Relaxed structures from a DFT study of one Pb atom on free-standing monolayer 1H-NbS2 with one S vacancy in the upper face

They can include metastable forms and reference structures, such as a clean host or a free molecule. Learned potentials proposed many of the starting structures, and made any amorphous part.

A slab (Nb16PbS31), relaxed in rev-vdW-DF2:
48
Lattice="13.3287 0 0 -6.6643 11.543 0 0 0 17" pbc="T T F"
S 9.948 0.007 6.418
S 1.663 2.931 6.415
S 11.633 2.927 6.418
S -4.964 8.618 6.399
S 4.957 8.638 6.413
S -3.283 11.536 6.403
S 6.663 0.015 6.55
S 13.285 0.027 6.463
S 5.001 2.898 6.525
S 8.304 2.903 6.532
S 0.002 5.781 6.475
S 6.656 5.764 6.525
S 9.986 5.768 6.548
S -1.651 8.652 6.47
S 1.66 8.654 6.473
S 3.338 5.769 6.552
Nb 6.693 9.577 7.844
Nb 1.715 0.96 7.853
Nb 11.58 1.013 7.915
Nb -0.012 3.836 8.006
Nb -3.328 9.618 7.988
Nb 3.337 9.639 8.005
Nb 4.957 0.977 8.075
Nb 8.373 0.978 8.083
Nb 3.315 3.799 8.078
Nb 10.004 3.806 8.082
Nb 6.652 3.856 8.111
Nb -1.628 6.748 8.064
Nb 1.629 6.759 8.07
Nb 5.033 6.774 8.077
Nb 8.3 6.762 8.072
Nb 0.011 9.582 8.065
S 6.659 0.009 9.609
S -1.616 2.809 9.595
S 1.589 2.772 9.568
S -0.003 5.727 9.627
S 3.333 5.772 9.609
S 9.988 5.774 9.608
S -1.706 8.683 9.614
S 1.706 8.686 9.628
S -5.03 8.753 9.587
S 5.061 8.785 9.566
S -3.433 11.524 9.591
S 3.427 11.541 9.595
S 4.979 2.884 9.66
S 8.328 2.889 9.658
S 6.659 5.791 9.658
Pb -6.151 11.224 10.601

A slab (Nb16PbS31), relaxed in rev-vdW-DF2:
48
Lattice="13.3287 0 0 -6.6643 11.543 0 0 0 17" pbc="T T F"
S 3.366 0.015 6.424
S 9.954 0.011 6.42
S 13.318 0.005 6.449
S -1.686 2.97 6.4
S 1.683 2.975 6.409
S -4.993 8.658 6.441
S 4.98 8.652 6.441
S 4.999 2.927 6.543
S 8.315 2.927 6.548
S 0.007 5.822 6.477
S -1.659 8.683 6.496
S 1.662 8.679 6.485
S 6.663 0.038 6.567
S -3.347 5.801 6.567
S 3.342 5.799 6.565
S 6.655 5.785 6.554
Nb 1.679 1.038 7.849
Nb 11.628 1.04 7.858
Nb 6.654 9.593 7.929
Nb -0.007 3.882 8
Nb -3.349 9.646 8.014
Nb 3.345 9.649 8.022
Nb 4.954 1.006 8.084
Nb 8.397 0.997 8.09
Nb 3.307 3.841 8.095
Nb 10.033 3.821 8.089
Nb 6.659 3.866 8.13
Nb -1.616 6.766 8.08
Nb 1.632 6.783 8.084
Nb 5.012 6.791 8.108
Nb 8.3 6.783 8.098
Nb 0.023 9.595 8.083
S 3.187 0.03 9.567
S 6.661 0.038 9.615
S 10.136 0.024 9.586
S -1.594 2.836 9.611
S 1.588 2.834 9.6
S -3.339 5.795 9.621
S 0.003 5.753 9.639
S 3.331 5.794 9.637
S -1.714 8.711 9.628
S 1.709 8.708 9.65
S -5.05 8.781 9.597
S 5.041 8.778 9.609
S 4.975 2.909 9.674
S 8.343 2.911 9.667
S 6.659 5.807 9.677
Pb -0.001 0.588 10.6

A slab (Nb16PbS31), relaxed in rev-vdW-DF2:
48
Lattice="13.3287 0 0 -6.6643 11.543 0 0 0 17" pbc="T T F"
Pb 11.835 0.862 6.063
S 1.687 2.905 7.728
S -1.68 2.968 7.725
S -4.982 8.632 7.737
S 4.992 8.63 7.728
S -3.303 11.541 7.738
S 3.254 11.513 7.725
S 6.652 0.01 7.802
S 5.004 2.894 7.761
S 8.303 2.901 7.757
S 0.011 5.767 7.77
S 3.344 5.764 7.806
S 6.66 5.762 7.762
S 9.981 5.777 7.802
S -1.677 8.664 7.776
S 1.676 8.65 7.77
S -6.614 11.514 8.167
Nb 4.963 1.005 9.349
Nb 8.337 1.002 9.341
Nb 1.864 1.067 9.334
Nb 11.497 1.057 9.348
Nb 0.024 3.838 9.321
Nb 3.341 3.804 9.345
Nb 9.964 3.822 9.341
Nb 6.654 3.854 9.33
Nb -1.646 6.736 9.344
Nb 1.655 6.74 9.349
Nb 5.04 6.748 9.345
Nb 8.275 6.742 9.349
Nb 6.673 9.394 9.334
Nb -3.347 9.627 9.337
Nb 0.008 9.6 9.344
Nb 3.353 9.603 9.321
S 6.663 0.008 10.88
S 10.006 0 10.903
S -1.662 2.877 10.903
S 1.65 2.879 10.932
S 5.013 2.897 10.919
S 8.318 2.893 10.907
S 0.001 5.742 10.904
S 3.342 5.766 10.879
S 6.662 5.753 10.918
S 9.988 5.768 10.88
S -4.993 8.663 10.937
S -1.68 8.665 10.906
S 1.692 8.671 10.904
S 4.996 8.675 10.932
S -3.334 11.536 10.936

A slab (Nb16PbS31), relaxed in rev-vdW-DF2:
48
Lattice="13.3287 0 0 -6.6643 11.543 0 0 0 17" pbc="T T F"
Pb -5.354 10.785 6.099
S -4.956 8.611 7.634
S -3.273 11.527 7.634
S 6.668 0.018 7.746
S 9.954 0.009 7.695
S 1.674 2.907 7.665
S 5.013 2.901 7.691
S 8.314 2.894 7.702
S 11.633 2.916 7.695
S 6.657 5.749 7.691
S -0.006 5.752 7.718
S 3.334 5.769 7.734
S 9.982 5.757 7.745
S 4.983 8.638 7.665
S -1.663 8.654 7.721
S 1.679 8.67 7.718
S 13.27 0.033 8.301
Nb 4.989 1.014 9.282
Nb 8.347 1.014 9.298
Nb 1.865 1.105 9.287
Nb 11.405 1.109 9.325
Nb -0.011 3.824 9.278
Nb 3.347 3.813 9.274
Nb 9.959 3.805 9.298
Nb 6.655 3.851 9.268
Nb -1.656 6.728 9.291
Nb 1.65 6.741 9.281
Nb 5.034 6.736 9.274
Nb 8.28 6.714 9.282
Nb 6.639 9.373 9.287
Nb -3.322 9.612 9.276
Nb 0.009 9.611 9.291
Nb 3.346 9.638 9.278
S 6.651 0.016 10.827
S 0.005 5.753 10.848
S 3.339 5.766 10.813
S 9.974 5.773 10.826
S -4.986 8.653 10.843
S -1.679 8.663 10.844
S 1.683 8.66 10.848
S -3.324 11.532 10.843
S -1.665 2.92 10.901
S 1.659 2.892 10.874
S 5.003 2.901 10.852
S 8.296 2.904 10.87
S 6.653 5.757 10.852
S 4.988 8.658 10.874
S 3.302 11.522 10.901

A slab (Nb16PbS31), relaxed in rev-vdW-DF2:
48
Lattice="13.3287 0 0 -6.6643 11.543 0 0 0 17" pbc="T T F"
Pb -0.012 1.517 6.101
S 9.97 0.011 7.649
S -1.689 2.966 7.619
S 1.679 2.957 7.627
S 3.354 0.008 7.659
S 6.661 0.017 7.72
S 5.018 2.908 7.682
S 8.302 2.91 7.683
S 0.001 5.787 7.705
S 3.35 5.782 7.737
S 6.661 5.776 7.69
S 9.973 5.784 7.733
S 4.987 8.636 7.693
S 8.34 8.635 7.693
S -1.684 8.671 7.712
S 1.685 8.671 7.707
S 6.664 11.491 8.314
Nb 4.976 1.008 9.263
Nb 8.348 1.009 9.259
Nb 1.897 1.077 9.285
Nb 11.426 1.082 9.272
Nb 3.371 3.827 9.272
Nb 9.951 3.832 9.269
Nb -0.009 3.871 9.263
Nb 6.656 3.867 9.257
Nb -1.663 6.742 9.28
Nb 1.661 6.749 9.281
Nb 5.05 6.74 9.292
Nb 8.272 6.738 9.29
Nb 6.668 9.336 9.331
Nb -3.346 9.634 9.274
Nb 0.004 9.618 9.27
Nb 3.347 9.642 9.267
S 6.664 0.023 10.802
S -1.668 2.913 10.832
S 1.656 2.914 10.834
S 5.015 2.9 10.842
S 8.309 2.899 10.837
S 0 5.766 10.836
S 3.337 5.767 10.818
S 9.986 5.767 10.818
S -1.671 8.677 10.836
S 1.677 8.681 10.837
S 3.342 0.005 10.869
S 9.99 0.008 10.862
S 6.661 5.75 10.866
S -4.962 8.652 10.899
S 4.958 8.66 10.896

A slab (Nb16PbS31), relaxed in rev-vdW-DF2:
48
Lattice="13.3287 0 0 -6.6643 11.543 0 0 0 17" pbc="T T F"
Pb 0.675 1.027 5.965
S -1.234 2.908 6.724
S 1.861 2.975 7.41
S 3.048 11.365 7.351
S 3.416 5.784 7.539
S -0.033 5.859 7.507
S 1.624 8.61 7.539
S 5.008 8.627 7.522
S -3.34 11.504 7.475
S 5.126 2.879 7.562
S 6.763 5.707 7.637
S -1.707 8.611 7.583
S 8.343 8.556 7.572
S -0.045 11.538 7.58
S 8.703 2.844 7.819
S 10.024 5.593 7.88
Nb 10.959 1.595 8.356
S 13.03 0.139 8.461
Nb 0.088 3.87 8.856
Nb 4.959 0.972 9.123
Nb 1.849 1.065 9.071
Nb 3.419 3.861 9.096
Nb 1.71 6.702 9.094
Nb 5.063 6.689 9.132
Nb 6.684 9.386 9.128
Nb -3.363 9.624 9.135
Nb -0.042 9.566 9.127
Nb 3.309 9.589 9.06
Nb 8.188 0.851 9.211
Nb 6.717 3.788 9.204
Nb -1.669 6.762 9.216
Nb 8.316 6.727 9.272
Nb 9.716 3.948 9.837
S -1.59 2.82 10.322
S 10.156 0.077 10.421
S 1.647 2.914 10.575
S 0.029 5.667 10.602
S 3.264 0.005 10.691
S 4.98 2.863 10.705
S 3.367 5.757 10.671
S 1.687 8.639 10.654
S -1.677 8.691 10.739
S 4.995 8.69 10.687
S -0.092 11.483 10.737
S 6.642 5.738 10.767
S -5.017 8.707 10.774
S 8.117 2.752 11.035
S -3.297 5.98 11.002

A slab (Nb16PbS31), relaxed in rev-vdW-DF2:
48
Lattice="13.3287 0 0 -6.6643 11.543 0 0 0 17" pbc="T T F"
Pb 6.172 11.278 6.399
S 4.992 2.889 7.325
S 8.343 2.88 7.336
S 6.661 5.795 7.33
S 6.668 0.01 7.382
S -1.589 2.77 7.415
S 1.611 2.805 7.392
S 0.007 5.726 7.353
S 3.339 5.777 7.365
S 9.991 5.772 7.387
S -1.708 8.688 7.374
S 1.712 8.68 7.363
S -5.068 8.783 7.434
S 5.033 8.767 7.401
S -3.437 11.541 7.404
S 3.439 11.522 7.392
Nb 4.968 0.98 8.903
Nb 8.399 0.959 8.913
Nb 3.319 3.823 8.894
Nb 10.028 3.788 8.913
Nb 6.673 3.858 8.873
Nb -1.605 6.742 8.919
Nb 1.635 6.755 8.919
Nb 5.019 6.774 8.907
Nb 8.298 6.765 8.918
Nb 0.025 9.576 8.923
Nb 0.008 3.837 8.979
Nb -3.336 9.635 8.987
Nb 3.328 9.624 9.002
Nb 1.711 1 9.069
Nb 11.606 0.971 9.144
Nb 6.634 9.585 9.151
S 6.658 0.014 10.435
S 5.009 2.903 10.449
S 3.341 5.765 10.438
S 9.992 5.77 10.435
S 8.316 2.896 10.454
S 0.007 5.779 10.516
S 6.657 5.766 10.46
S 1.654 8.643 10.526
S -1.657 8.654 10.506
S 0.018 0.022 10.551
S 3.361 0.011 10.559
S -1.668 2.933 10.583
S 1.689 2.92 10.559
S -4.967 8.637 10.578
S 4.957 8.615 10.593
S 3.277 11.533 10.601

A slab (Nb16PbS31), relaxed in rev-vdW-DF2:
48
Lattice="13.3287 0 0 -6.6643 11.543 0 0 0 17" pbc="T T F"
Pb 5.687 11.415 6.098
S -1.194 2.799 6.604
S 3.167 11.466 7.106
S 1.826 2.837 7.248
S -0.01 5.817 7.321
S 3.449 5.775 7.316
S 1.678 8.639 7.305
S 5.062 8.674 7.274
S -3.274 11.505 7.316
S 6.667 0.011 7.376
S 5.14 2.872 7.377
S -4.919 8.585 7.371
S -1.657 8.617 7.391
S 6.816 5.707 7.451
S 10.063 5.586 7.742
S 8.746 2.883 7.766
Nb 10.971 1.844 8.364
Nb 0.112 3.827 8.696
Nb 3.347 9.591 8.834
S 12.93 0.247 8.87
Nb 1.889 0.994 8.876
Nb 5.021 0.972 8.947
Nb 3.415 3.87 8.875
Nb 1.76 6.73 8.861
Nb 5.095 6.712 8.905
Nb 6.787 9.458 8.917
Nb 0.015 9.595 8.916
Nb 6.72 3.782 9.032
Nb -1.62 6.795 9.035
Nb -3.31 9.637 8.96
Nb 8.182 0.831 9.06
Nb 8.358 6.741 9.078
Nb 9.684 4.051 9.817
S 10.108 0.095 10.267
S -1.578 2.974 10.333
S 1.678 2.897 10.384
S 0.094 5.7 10.404
S 3.4 5.773 10.441
S 1.746 8.659 10.43
S 5.023 8.706 10.433
S 3.322 0.024 10.528
S 4.972 2.88 10.513
S -1.605 8.716 10.546
S 6.671 5.761 10.566
S -4.998 8.731 10.579
S -0.066 11.472 10.583
S 8.097 2.734 10.902
S -3.234 6.1 10.872

A slab (Nb16S31), relaxed in rev-vdW-DF2:
47
Lattice="13.3287 0 0 -6.6643 11.543 0 0 0 17" pbc="T T F"
S 6.663 0.003 6.95
S -1.651 2.893 6.914
S 1.651 2.88 6.918
S 5.012 2.898 6.89
S 8.31 2.901 6.892
S 0.002 5.748 6.922
S -3.332 5.778 6.95
S 3.332 5.775 6.946
S 6.664 5.76 6.89
S -4.992 8.677 6.921
S -1.685 8.672 6.925
S 1.691 8.673 6.923
S 4.999 8.678 6.917
S -3.342 11.533 6.921
S 3.337 11.532 6.914
Nb 4.985 1.022 8.483
Nb 8.35 1.024 8.48
Nb 1.897 1.092 8.547
Nb 11.437 1.097 8.526
Nb 0.005 3.83 8.508
Nb 3.372 3.808 8.479
Nb 9.956 3.805 8.48
Nb 6.659 3.854 8.481
Nb -1.637 6.744 8.484
Nb 1.65 6.746 8.483
Nb 5.055 6.724 8.479
Nb 8.276 6.72 8.483
Nb 6.671 9.36 8.546
Nb -3.338 9.627 8.509
Nb 0.009 9.595 8.484
Nb 3.354 9.629 8.508
S -0.003 0.006 9.48
S 6.665 0.008 10.014
S 3.337 5.773 10.014
S 9.993 5.773 10.014
S 3.385 0.003 10.11
S 9.947 0.006 10.099
S -1.694 2.932 10.099
S 1.696 2.934 10.11
S 5.018 2.904 10.071
S 8.304 2.905 10.069
S 0.003 5.761 10.058
S 6.662 5.751 10.071
S -4.971 8.615 10.11
S 4.975 8.613 10.109
S -1.673 8.665 10.058
S 1.679 8.665 10.058
